Relaxed surfaces of ScPt5Ga2 (P4/mmm)

Miller indices refer to the conventional cell with roughly a = 4.0 Å, c = 7.5 Å. A slab's termination, or an adsorbate's site, needn't be the most stable one. Unless it was free, the lattice is the bulk crystal's, which may come from another functional.

A (001) slab (2 Ga, 5 Pt and 1 Sc atoms), relaxed in RPBE with the first 2 atoms held:
8
Lattice="4.1104 0 0 0 4.1104 0 0 0 22.4606" pbc="T T F"
Sc 0 0 11.23
Pt 2.055 2.055 11.23
Ga 2.055 2.055 7.81
Pt 2.055 0 9.234
Pt 0 2.055 9.234
Pt 2.055 0 13.228
Pt 0 2.055 13.228
Ga 0 0 14.77

A (001) slab with CO added as an adsorbate (1 C, 4 Ga, 1 O, 10 Pt and 2 Sc atoms), relaxed in RPBE with the first 10 atoms held:
18
Lattice="4.1104 4.1104 0 -4.1104 4.1104 0 0 0 22.4606" pbc="T T F"
Ga -2.055 2.055 6.56
Ga 2.055 2.055 6.56
Pt 0 2.055 7.984
Pt -2.055 4.11 7.984
Pt 2.055 4.11 7.984
Pt 0 6.166 7.984
Sc 0 0 9.98
Pt -2.055 2.055 9.98
Pt 2.055 2.055 9.98
Sc 0 4.11 9.98
Pt 0 2.055 11.977
Pt -2.055 4.11 11.977
Pt 2.055 4.11 11.977
Pt 0 6.165 11.977
Ga 0 4.111 13.522
Ga 0 8.219 13.519
C 0 0.617 17.751
O 0 1.715 18.058

A (001) slab with CO added as an adsorbate (1 C, 4 Ga, 1 O, 10 Pt and 2 Sc atoms), relaxed in RPBE with the first 10 atoms held:
18
Lattice="4.1104 4.1104 0 -4.1104 4.1104 0 0 0 22.4606" pbc="T T F"
Ga 0 0 6.44
Ga 0 4.11 6.44
Pt 0 2.055 7.983
Pt -2.055 4.11 7.983
Pt 2.055 4.11 7.983
Pt 0 6.166 7.983
Sc 0 0 9.98
Pt -2.055 2.055 9.98
Pt 2.055 2.055 9.98
Sc 0 4.11 9.98
Pt 0.006 2.055 11.974
Pt -2.055 4.116 11.974
Pt 2.055 4.104 11.973
Pt -0.006 6.166 11.973
Ga 2.054 2.054 13.41
Ga 2.054 6.164 13.389
C 2.048 2.048 15.499
O 2.029 2.029 16.65
